Relaxed structures: Pnma SrCO3(001) on R-3m Ba3Nb2O8(0001)

2 cells of SrCO3(001) on 2 of Ba3Nb2O8(0001), with [100] along [1-210]; the film is strained by +1.8% and +1.6% in the plane and −1.3% along its normal. The learned potential PET-MAD placed the film on the substrate, for up to three pairs of terminations. DFT then relaxed up to 6 Å on each side of the interface, with the rest of the substrate held and the rest of the film rigid, and the same atoms of each slab alone.

The interface (18 Ba, 20 C, 12 Nb, 108 O and 20 Sr atoms), relaxed in r2SCAN+rVV10:
178
Lattice="6.0061 0 0 0 10.4028 0 0 0 56" pbc="T T F"
Ba 3 5.2 7.566
Ba 6.003 10.402 7.566
O 2.592 0.048 8.144
O 5.595 5.249 8.144
O 4.671 2.223 8.158
O 1.748 2.94 8.168
O 1.668 7.424 8.158
O 4.751 8.142 8.168
Nb 3.003 1.732 8.778
Nb 0 6.933 8.778
O 3.012 5.19 10
O 0.009 10.392 10
Ba 5.999 3.478 10.216
Ba 2.996 8.679 10.216
O 3.01 1.703 10.624
O 0.007 6.904 10.624
Nb 0 0 11.847
Nb 3.003 5.202 11.847
O 0 1.741 12.461
O 1.495 4.331 12.461
O 4.511 4.331 12.461
O 3.003 6.943 12.461
O 1.508 9.532 12.461
O 4.498 9.532 12.461
Ba 3.003 1.734 13.158
Ba 0 6.935 13.158
Ba 0 3.468 14.552
Ba 3.003 8.669 14.552
O 1.508 0.871 15.249
O 4.498 0.871 15.249
O 3.003 3.46 15.249
O 1.495 6.072 15.249
O 4.511 6.072 15.249
O 0 8.662 15.249
Nb 0 0 15.874
Nb 3.003 5.201 15.874
O 0 3.468 17.113
O 3.003 8.669 17.113
Ba 3.003 1.734 17.413
Ba 0 6.935 17.413
O 0 0 17.713
O 3.003 5.201 17.713
Nb 0 3.468 18.953
Nb 3.003 8.669 18.953
O 3.003 0.007 19.578
O 1.508 2.597 19.578
O 4.498 2.597 19.578
O 0 5.209 19.578
O 1.495 7.798 19.578
O 4.511 7.798 19.578
Ba 0 0 20.274
Ba 3.003 5.201 20.274
Ba 3.003 1.734 21.669
Ba 0 6.935 21.669
O 0 1.726 22.365
O 1.508 4.338 22.365
O 4.498 4.338 22.365
O 3.003 6.928 22.365
O 1.495 9.54 22.365
O 4.511 9.54 22.365
Nb 0.011 3.474 23.01
Nb 2.993 8.672 22.991
O 2.703 1.169 24.232
O 0.242 6.267 24.247
Ba 5.894 0.197 24.5
Ba 3.132 5.407 24.523
O 5.986 3.135 24.832
O 3.024 8.383 24.807
Nb 2.652 1.739 25.996
Nb 0.268 6.835 26.013
O 5.973 8.632 26.163
O 3.012 3.51 26.293
O 1.153 1.204 26.949
O 4.825 6.062 26.864
O 1.842 6.33 26.868
O 3.989 0.888 26.955
Ba 3.616 8.587 27.268
Ba 5.438 3.308 27.388
Sr 2.44 5.841 29.141
O 1.544 8.626 29.061
Sr 2.282 0.836 29.211
O 1.485 3.4 29.169
O 4.317 2.234 29.888
O 4.405 4.469 29.896
O 4.227 7.454 29.885
O 4.187 9.695 29.929
C 1.329 8.573 30.313
C 1.327 3.392 30.443
C 4.348 3.348 30.537
C 4.259 8.564 30.538
O 1.28 7.436 30.932
O 1.232 9.669 31.007
O 1.256 2.267 31.072
O 1.317 4.5 31.096
Sr 5.303 0.739 31.831
O 4.365 3.345 31.822
Sr 5.338 6.002 31.824
O 4.389 8.54 31.824
O 3.17 0.728 33.213
O 3.179 5.929 33.213
Sr 2.221 8.556 33.196
Sr 2.242 3.357 33.256
O 0.068 4.843 34.038
O 0.068 10.045 34.038
O 0.424 1.84 34.068
O 0.424 7.041 34.068
C 3.248 0.735 34.493
C 3.248 5.937 34.493
C 0.245 0.735 34.709
C 0.245 5.937 34.709
O 3.426 1.838 35.137
O 3.426 7.039 35.137
O 3.078 4.844 35.164
O 3.078 10.046 35.164
O 0.178 0.727 35.995
Sr 5.232 3.346 35.977
O 0.178 5.929 35.995
Sr 5.232 8.547 35.977
Sr 2.323 0.735 37.373
O 1.371 3.36 37.353
Sr 2.323 5.936 37.373
O 1.371 8.561 37.353
O 4.121 2.247 38.217
O 4.487 4.439 38.185
O 4.121 7.449 38.217
O 4.487 9.64 38.185
C 1.303 3.35 38.64
C 1.303 8.551 38.64
C 4.309 3.35 38.859
C 4.309 8.552 38.859
O 1.123 2.244 39.282
O 1.483 4.442 39.314
O 1.123 7.445 39.282
O 1.483 9.643 39.314
Sr 5.326 0.737 40.124
O 4.373 3.356 40.143
Sr 5.326 5.938 40.124
O 4.373 8.557 40.143
O 3.18 0.725 41.501
Sr 2.23 3.349 41.521
O 3.18 5.926 41.501
Sr 2.23 8.551 41.521
O 0.068 4.843 42.333
O 0.068 10.045 42.333
O 0.424 1.84 42.363
O 0.424 7.041 42.363
C 3.248 0.735 42.787
C 3.248 5.937 42.787
C 0.245 0.735 43.003
C 0.245 5.937 43.003
O 3.426 1.838 43.431
O 3.426 7.039 43.431
O 3.078 4.844 43.459
O 3.078 10.046 43.459
O 0.165 0.729 44.283
Sr 5.23 3.362 44.268
O 0.165 5.93 44.283
Sr 5.23 8.563 44.268
Sr 2.322 0.769 45.643
O 1.386 3.338 45.631
Sr 2.322 5.97 45.643
O 1.386 8.539 45.631
O 4.263 2.25 46.522
O 4.263 4.472 46.511
O 4.263 7.451 46.522
O 4.263 9.673 46.511
C 1.29 3.355 46.922
C 1.29 8.557 46.922
C 4.329 3.364 47.188
C 4.329 8.566 47.188
O 1.255 4.49 47.527
O 1.255 9.691 47.527
O 1.258 2.239 47.558
O 1.258 7.441 47.558
Sr 5.421 0.759 48.131
Sr 5.421 5.961 48.131
O 4.541 3.37 48.437
O 4.541 8.572 48.437

The strained slab of Pnma SrCO3(001) alone (20 C, 60 O and 20 Sr atoms), relaxed in r2SCAN+rVV10:
100
Lattice="6.0061 0 0 0 10.4028 0 0 0 33.6" pbc="T T F"
O 1.524 3.383 7.115
O 1.524 8.585 7.115
Sr 2.406 0.77 7.396
Sr 2.405 5.971 7.396
O 4.249 2.248 7.998
O 4.248 4.501 8.025
O 4.249 7.45 7.998
O 4.248 9.703 8.025
C 1.321 3.377 8.367
C 1.321 8.578 8.367
C 4.288 3.367 8.63
C 4.288 8.569 8.63
O 1.259 2.259 9.032
O 1.258 4.487 9.044
O 1.259 7.461 9.031
O 1.259 9.689 9.044
Sr 5.321 0.78 9.902
O 4.394 3.352 9.922
Sr 5.321 5.981 9.902
O 4.394 8.553 9.922
O 3.16 0.738 11.263
Sr 2.224 3.368 11.269
O 3.16 5.939 11.263
Sr 2.224 8.57 11.269
O 0.421 1.849 12.119
O 0.064 4.852 12.089
O 0.421 7.05 12.119
O 0.064 10.054 12.089
C 3.244 0.744 12.544
C 3.244 5.946 12.544
C 0.241 0.744 12.76
C 0.241 5.946 12.76
O 3.423 1.847 13.188
O 3.075 4.853 13.215
O 3.423 7.048 13.188
O 3.075 10.055 13.215
O 0.175 0.736 14.046
Sr 5.229 3.355 14.028
O 0.175 5.938 14.046
Sr 5.229 8.556 14.028
Sr 2.32 0.744 15.424
O 1.367 3.369 15.405
Sr 2.32 5.945 15.424
O 1.367 8.57 15.405
O 4.483 4.448 16.236
O 4.483 9.649 16.236
O 4.118 2.256 16.268
O 4.118 7.457 16.268
C 1.3 3.359 16.692
C 1.3 8.56 16.692
C 4.306 3.359 16.91
C 4.306 8.561 16.91
O 1.119 2.253 17.333
O 1.119 7.454 17.333
O 1.479 4.451 17.365
O 1.479 9.652 17.365
Sr 5.322 0.746 18.176
O 4.37 3.365 18.195
Sr 5.322 5.947 18.176
O 4.37 8.566 18.195
O 3.176 0.734 19.552
Sr 2.226 3.358 19.573
O 3.176 5.935 19.552
Sr 2.226 8.56 19.573
O 0.421 1.849 20.414
O 0.064 4.852 20.384
O 0.421 7.05 20.414
O 0.064 10.054 20.384
C 3.244 0.744 20.838
C 3.244 5.946 20.838
C 0.241 0.744 21.055
C 0.241 5.946 21.055
O 3.423 1.847 21.482
O 3.075 4.853 21.51
O 3.423 7.048 21.482
O 3.075 10.055 21.51
O 0.161 0.738 22.335
Sr 5.227 3.371 22.319
O 0.161 5.939 22.335
Sr 5.227 8.572 22.319
Sr 2.318 0.778 23.695
O 1.383 3.347 23.682
Sr 2.318 5.979 23.695
O 1.383 8.548 23.682
O 4.259 2.259 24.574
O 4.26 4.481 24.562
O 4.259 7.46 24.574
O 4.26 9.682 24.562
C 1.286 3.364 24.973
C 1.286 8.566 24.973
C 4.325 3.373 25.239
C 4.325 8.575 25.239
O 1.255 2.248 25.609
O 1.252 4.499 25.578
O 1.255 7.45 25.609
O 1.252 9.7 25.578
Sr 5.418 0.768 26.182
Sr 5.418 5.97 26.182
O 4.537 3.379 26.488
O 4.537 8.581 26.488
